Lu4Te3SO3 (C2)

This crystal was built from Y4Te3S4 (C2/m; itself a constructed crystal) by replacing Y by Lu, then replacing 75% of the S by O in an ordered pattern.

The geometry is from r2SCAN (VASP, 520 eV cutoff) under symmetry constraints. Single-point runs followed with the hybrid HSE06 (VASP). Values from PBEsol (VASP) follow a separate relaxation.

Computing times, on virtual CPUs of a shared Intel Xeon server
Method | k-points | One run
r2SCAN (VASP) | 4×4×4 | 4.5 min on 8 CPUs
PBEsol (VASP) | 4×4×4 | 3.1 min on 4 CPUs
HSE06 (VASP) | 2×2×2 | 3.7 min on 12 CPUs
One run is the wall time to compute the 11-atom cell from scratch, at fixed geometry with those k-points, plus any analysis of its bands, orbitals and charges, which differs between methods.

A machine-learned potential finds that this structure, once disturbed, distorts and gains at least 35 meV per atom. Spin-orbit coupling is left out of the properties listed below, though the crystal holds Te. The formation energy's elemental references include the S8 molecule. Optical values are for the mean permittivity over polarisations, from direct transitions, broadened by 0.1 eV or more, and lack excitons, local fields and phonons. They have a k-mesh of their own (6×6×6), which can leave them a few per cent off. For HSE06 they come from the transitions of r2SCAN, all moved by the difference between the direct gaps, which can jump by a few tenths of an eV where that gap changes its k-point or its bands. The onset of absorption is not the band gap. In tests on known crystals, it was typically 23% too low in PBEsol and 8% too low in r2SCAN, but 9% too high with the hybrid HSE06. In tests on transparent crystals, the index at 589 nm was typically 11% too high in PBEsol and 6% too high in r2SCAN, and 3 or 4% off with the hybrid HSE06. A review of the runs doubts the reflectance at 589 nm, refractive index at 589 nm and onset of strong absorption (10 per μm) from PBEsol (VASP), r2SCAN (VASP) and HSE06 (VASP), as the k-mesh, or the interpolation on it, may be too coarse. A review of the runs doubts the reflectance at 589 nm from r2SCAN (VASP), as the result may have an error that comes from the set-up or the analysis.

The crystal is monoclinic (C2). Its primitive cell in POSCAR format:
Lu4Te3SO3
1.0
3.0107 -6.5938 0.0716
3.0107 6.5938 0.0716
-1.2436 0 5.894
S O Lu Te
1 3 4 3
Direct
0.7107 0.2893 0
0.2699 0.7301 0
0.7621 0.2379 0.5
0.2412 0.7588 0.5
0.9419 0.5839 0.7142
0.1102 0.4461 0.2468
0.4161 0.0581 0.2858
0.5539 0.8898 0.7532
0.0032 0.9968 0
0.3305 0.3396 0.6438
0.6604 0.6695 0.3562

At 0 K, the machine-learned potential MACE-MPA-0 finds it unstable, with imaginary vibration at the zone centre (down to 89i cm⁻¹).

Property | r2SCAN | HSE06 | PBEsol
Band gap (eV) | 0.75 | 1.11 | 0.52
Formation energy (eV/atom) | −2.499 | n/a | −2.282
Volume per atom (Å³) | 21.38 | n/a | 20.70
Onset of strong absorption (10 per μm), in eV | 1.01 | 1.32 | 0.84
Reflectance at 589 nm (%) | 16.4 | 24.7 | 21.7
Refractive index at 589 nm | 2.14 | 1.50 | 2.63

In r2SCAN the gap is direct; the valence edge is mainly Te p; the conduction edge is mainly Te p.